Relaxed structures: amorphous Si57B36Al7 oxynitride with 23% N

A learned potential made each cell by melting and quenching, and DFT then relaxed it at 0 K.

A cell of the glass, with its volume free (Al3B13N14O47Si22), relaxed in r2SCAN+rVV10:
99
Lattice="10.6415 0 0 0 10.6415 0 0 0 10.6415" pbc="T T T"
B 4.317 6.517 0.119
N 3.143 9.733 0.07
O 10.096 10.419 0.234
N 6.487 9.31 0.255
B 6.574 0.101 0.434
O 0.085 2.356 0.549
O 7.389 6.85 1.002
B 3.316 8.668 1.031
O 4.284 1.324 1.111
N 3.807 7.371 1.174
Si 3.112 0.236 1.366
Si 7.173 8.365 1.534
N 2.09 4.021 1.551
B 8.272 5.961 1.592
N 6.811 0.821 1.695
O 1.841 1.111 1.825
Si 1.156 2.598 1.778
Si 9.909 9.947 1.764
O 7.961 4.704 1.903
O 9.507 6.493 1.914
O 8.557 9.089 1.86
O 0.531 8.988 2.121
Si 5.41 1.705 2.239
N 3.169 9.394 2.4
O 1.008 5.937 2.531
O 5.698 3.2 2.686
B 1.904 4.942 2.83
Al 4.518 7.933 2.83
O 6.152 8.375 2.761
N 9.603 0.492 2.948
B 10.335 6.078 2.904
Si 7.884 0.805 3.053
O 0.385 2.826 3.198
Si 1.669 9.072 3.231
Al 7.232 3.905 3.26
O 4.768 0.865 3.515
N 8.187 2.381 3.698
Si 9.822 1.956 3.886
O 7.248 10.405 4.142
N 2.429 4.995 4.224
O 9.872 5.804 4.181
O 4.181 7.097 4.261
O 8.386 7.901 4.299
N 1.683 7.885 4.49
O 1.395 10.157 4.461
N 7.209 5.21 4.674
O 3.254 2.435 4.928
Si 8.486 6.34 4.886
Si 2.783 6.621 4.877
Si 4.449 1.335 5.013
Si 7.683 9.17 5.04
B 1.616 9.055 5.326
Si 3.147 3.963 5.445
O 10.164 1.926 5.523
O 4.67 4.47 5.548
O 5.777 1.962 5.645
O 4.002 0.09 5.965
Si 6.154 4.883 5.988
O 6.499 8.543 5.961
O 8.716 9.895 6.14
O 2.894 6.559 6.529
O 1.796 1.217 6.585
N 8.493 6.757 6.602
O 1.909 9.227 6.643
B 6.454 2.361 6.751
Si 0.326 1.715 6.88
O 6.752 3.662 6.939
Si 2.726 10.609 6.939
O 5.92 6.148 6.995
O 0.46 6.339 6.962
Si 6.93 7.381 7.028
N 2.384 4.125 7.059
Si 1.873 5.729 7.518
O 6.852 1.385 7.624
Si 9.792 6.989 7.648
Si 9.219 9.934 7.635
O 10.292 0.56 7.909
O 0.546 2.856 8.016
O 9.945 8.582 8.049
B 1.851 3.345 8.182
O 2.939 0.095 8.53
O 7.047 8.124 8.463
B 7.084 0.799 8.788
O 4.706 9.269 8.834
O 8.255 10.596 8.845
O 9.684 6.262 9.09
N 1.483 5.589 9.298
B 3.614 9.893 9.359
O 2.414 3.215 9.456
B 0.044 5.514 9.614
Si 5.891 8.415 9.566
Al 9.695 0.961 9.739
O 9.016 2.565 9.707
O 6.385 0.894 9.928
O 5.271 6.967 9.902
B 9.925 3.244 10.451
Si 2.428 4.529 10.48
O 10.289 4.542 10.507
O 3.869 5.246 10.549

A cell of the glass, with its volume free (Al3B14N15O47Si22), relaxed in r2SCAN+rVV10:
101
Lattice="10.6369 0 0 0 10.6369 0 0 0 10.6369" pbc="T T T"
O 5.584 7.234 0.043
O 9.882 1.307 0.109
Si 8.682 4.895 0.109
O 8.751 8.985 0.055
N 10.055 3.773 0.201
O 5.224 2.668 0.293
O 7.066 0.776 0.447
B 4.461 3.811 0.434
Si 1.764 7.913 0.635
Si 3.017 0.043 0.956
O 4.627 0.083 1.071
Si 5.71 1.318 1.099
B 0.151 3.817 1.317
B 5.722 7.705 1.322
O 3.494 3.904 1.418
O 2.407 1.458 1.508
N 2.275 9.262 1.609
O 8.148 4.922 1.652
O 1.137 6.848 1.69
Si 8.387 8.775 1.677
O 6.851 8.379 1.763
Si 2.546 2.881 2.23
O 4.749 7.459 2.222
O 8.913 10.235 2.152
O 9.328 7.668 2.307
N 0.935 3.628 2.372
O 5.606 1.735 2.68
O 6.325 3.956 2.745
B 7.54 4.569 2.862
Si 0.117 7.183 2.885
Si 2.287 9.236 3.367
B 5.951 2.827 3.469
B 4.403 7.668 3.53
O 10.378 5.813 3.603
Si 8.918 0.123 3.717
O 2.087 0.143 3.798
N 3.093 2.665 3.817
O 7.568 0.855 3.938
Si 0.647 4.529 3.894
N 0.877 8.318 3.928
N 3.835 8.903 4.012
O 8.151 4.73 4.085
O 10.222 0.98 4.198
N 2.203 5.028 4.216
O 4.43 6.584 4.333
B 3.076 3.895 4.553
O 9.094 9.378 4.561
Si 2.894 1.22 4.688
N 5.927 2.685 4.889
O 10.612 3.615 4.993
Al 6.218 0.87 5.077
O 4.268 0.474 5.211
Si 3.273 5.899 5.226
Si 10.454 8.757 5.228
O 6.007 9.518 5.16
B 4.508 9.509 5.261
B 7.611 4.811 5.38
O 6.333 5.288 5.478
N 3.883 4.344 5.618
Si 0.261 0.954 5.686
O 1.725 1.671 5.75
Si 5.475 3.954 5.909
O 9.821 7.577 6.15
B 6.984 9.566 6.229
N 0.495 9.966 6.227
O 2.639 6.916 6.284
Al 9.833 3.588 6.513
O 4.16 9.057 6.549
N 7.211 0.297 6.573
N 8.191 4.321 6.621
O 9.75 1.709 6.695
O 7.619 8.444 6.704
B 8.84 7.951 7.068
Si 3.282 7.978 7.338
B 1.36 9.924 7.401
Si 8.354 0.996 7.564
N 5.611 3.796 7.64
O 0.202 4.26 7.765
O 1.507 0.543 7.938
B 1.47 4.44 7.922
O 1.992 8.815 7.897
N 2.729 4.649 8.03
Si 7.295 3.849 8.055
O 7.887 2.346 8.332
O 4.21 7.174 8.41
O 9.18 7.772 8.373
Si 4.104 3.848 8.549
O 8.862 10.632 8.688
O 3.559 2.268 8.769
Si 2.262 1.355 9.107
O 7.701 4.571 9.498
O 1.134 2.38 9.738
Si 4.296 6.519 9.914
Si 9.657 7.803 9.876
O 2.662 0.095 10.032
N 4.499 4.79 9.996
O 0.543 8.228 10.215
B 10.542 2.362 10.336
Al 8.564 0.249 10.388
O 9.298 6.374 10.516
O 2.941 7.114 10.568

A cell of the glass, with its volume free (Al3B14N13O48Si21), relaxed in r2SCAN+rVV10:
99
Lattice="10.5894 0 0 0 10.5894 0 0 0 10.5894" pbc="T T T"
O 5.753 8.716 0.11
O 7.332 4.196 0.162
O 9.678 6.983 0.235
O 4.883 5.164 0.298
Si 4.382 9.54 0.463
Si 5.702 1.654 0.558
O 0.005 4.111 0.653
O 2.661 5.447 1.049
O 4.952 0.319 1.091
B 7.51 3.479 1.303
B 10.425 7.344 1.326
O 1.161 7.643 1.266
Si 2.714 7.219 1.372
O 3.543 8.649 1.5
O 2.333 2.675 1.626
B 9.997 3.38 1.658
N 6.466 2.589 1.76
B 1.334 1.837 1.927
O 0.03 2.273 2.139
N 8.662 3.705 2.143
O 1.58 0.488 2.196
Al 2.962 4.145 2.21
O 9.759 7.364 2.517
O 4.516 4.198 2.887
O 3.028 6.801 2.958
Si 5.812 3.322 3.156
B 8.383 4.433 3.329
Si 1.459 0.251 3.794
N 6.999 4.445 3.867
O 2.115 4.467 3.876
O 9.422 5.123 3.898
Si 9.89 6.671 3.961
O 5.405 2.12 4.155
Si 2.335 6.147 4.22
O 0.013 10.255 4.177
O 1.627 1.783 4.349
O 0.862 6.685 4.449
O 2.65 9.97 4.453
Si 1.99 3.189 5.007
O 9.004 7.453 5.025
B 9.764 10.066 5.237
O 8.476 10.532 5.165
Si 6.606 5.131 5.411
O 3.448 6.266 5.383
B 4.483 7.146 5.599
Si 4.87 2.224 5.681
O 3.425 3.064 5.698
O 9.122 2.611 5.811
N 5.864 6.67 5.833
O 4.293 8.503 5.791
Si 3.511 9.952 5.823
O 0.712 3.596 5.901
O 4.457 0.666 5.995
N 5.932 3.665 6.222
O 6.834 1.461 6.345
B 10.398 2.618 6.325
O 7.991 4.834 6.326
Si 7.66 2.96 6.469
N 10.166 9.503 6.519
Si 7.658 0.046 6.584
Al 9.576 7.78 6.617
O 6.725 9.325 6.704
O 0.33 6.851 7.118
Si 6.439 7.775 7.107
O 2.57 10.037 7.125
N 0.314 1.641 7.274
O 7.982 7.234 7.536
Si 10.266 0.078 7.73
B 5.585 3.941 7.674
O 2.557 7.388 7.861
O 4.678 2.959 8.002
Al 8.014 5.454 8.026
N 8.568 0.366 8.074
O 7.88 2.978 8.086
B 1.248 6.926 8.086
B 1.197 2.264 8.271
N 6.222 4.937 8.425
N 5.362 7.753 8.475
Si 2.361 10.543 8.664
N 2.433 1.702 8.797
O 0.789 3.465 8.761
Si 3.674 7.93 8.896
O 0.742 10.236 8.914
Si 8.118 1.689 9.082
N 9.418 5.231 9.116
Si 3.593 2.912 9.243
O 0.882 6.621 9.372
O 3.12 4.456 9.451
N 3.448 9.555 9.557
Si 10.115 3.808 9.709
B 10.178 6.31 9.746
B 6.053 7.758 9.801
O 9.331 2.348 9.948
O 6.834 1.328 9.999
Si 6.259 5.214 10.092
O 6.883 6.734 10.174
O 3.425 6.937 10.235
B 3.542 5.377 10.446
O 4.492 2.47 10.485

A cell of the glass, with its volume free (Al3B14N15O47Si22), relaxed in r2SCAN+rVV10:
101
Lattice="10.9607 0 0 0 10.9607 0 0 0 10.9607" pbc="T T T"
O 5.455 2.785 0.205
O 3.578 4.663 0.328
Si 4.397 10.253 0.256
O 3.303 9.054 0.46
O 3.889 0.75 0.796
N 1.01 1.207 0.831
B 8.096 3.967 0.844
O 9.803 9.88 0.846
O 8.474 5.283 0.866
Si 9.494 6.514 0.996
O 5.783 9.948 1.027
O 0.086 6.006 1.057
Si 4.732 2.002 1.421
B 3.193 4.29 1.605
O 10.829 3.482 1.676
O 7.643 3.46 2.048
Si 0.287 1.944 2.132
Si 0.519 4.89 2.139
O 2.125 4.879 2.21
N 3.926 3.261 2.3
Si 9.424 10.453 2.305
N 5.96 1.336 2.42
Si 6.289 10.612 2.404
O 9.308 7.1 2.568
O 7.845 10.283 2.583
N 9.832 1.131 2.681
Si 6.897 2.565 3.164
O 10.199 9.544 3.388
O 1.124 2.27 3.517
O 5.38 9.789 3.481
O 10.826 5.249 3.586
B 9.322 1.702 3.915
Si 4.185 3.377 4.03
Si 9.953 6.565 4.009
O 7.986 1.849 4.148
N 5.928 3.483 4.235
B 0.574 2.541 4.739
O 3.77 4.854 4.731
B 5.591 9.785 4.803
Si 10.7 9.257 4.876
N 3.74 2.125 4.993
N 10.154 2.182 5.011
N 0.058 7.573 4.962
O 8.839 6.199 5.149
O 0.981 10.34 5.137
O 6.58 10.615 5.282
O 4.856 8.919 5.574
B 2.676 2.093 5.811
N 1.443 3.035 5.803
Si 6.226 3.461 5.897
O 9.615 9.508 6.04
B 3.845 5.077 6.08
O 6.658 7.106 6.117
B 1.422 4.347 6.328
O 7.388 4.478 6.302
O 0.401 5.262 6.363
Si 7.836 6.025 6.411
Si 0.397 6.908 6.542
Si 1.253 0.048 6.588
Si 6.951 0.518 6.573
Si 9.712 1.922 6.65
O 6.412 2.018 6.564
O 4.217 6.43 6.589
Si 5.252 7.715 6.552
O 2.51 0.983 6.721
O 4.928 4.158 6.844
O 8.568 0.689 6.853
O 2.627 4.844 6.909
O 10.866 0.83 7.198
N 1.85 7.496 7.196
O 0.985 9.761 7.602
Al 9.827 10.259 7.565
O 9.362 3.042 7.683
O 10.353 7.286 7.795
B 1.93 8.733 7.818
O 6.432 10.595 7.799
Al 2.989 6.327 8.027
O 8.148 6.254 8.002
O 5.083 8.268 8.061
B 5.023 4.179 8.293
O 6.006 3.465 8.807
N 2.896 9.09 8.829
B 4.323 9.199 8.753
O 4.124 5.01 8.943
Si 9.479 6.512 8.958
B 6.034 10.951 9.064
O 9.646 9.854 9.197
Al 9.573 3.47 9.373
O 10.106 5.109 9.378
N 4.935 10.212 9.582
O 6.675 1.043 9.656
O 10.936 2.381 9.738
N 2.797 6.668 9.9
Si 6.623 2.605 10.08
B 3.458 5.486 10.247
Si 2.373 8.315 10.29
N 8.115 3.23 10.545
N 9.356 7.459 10.479
O 0.802 8.665 10.472
Si 10.15 9.01 10.477
B 0.509 1.774 10.724
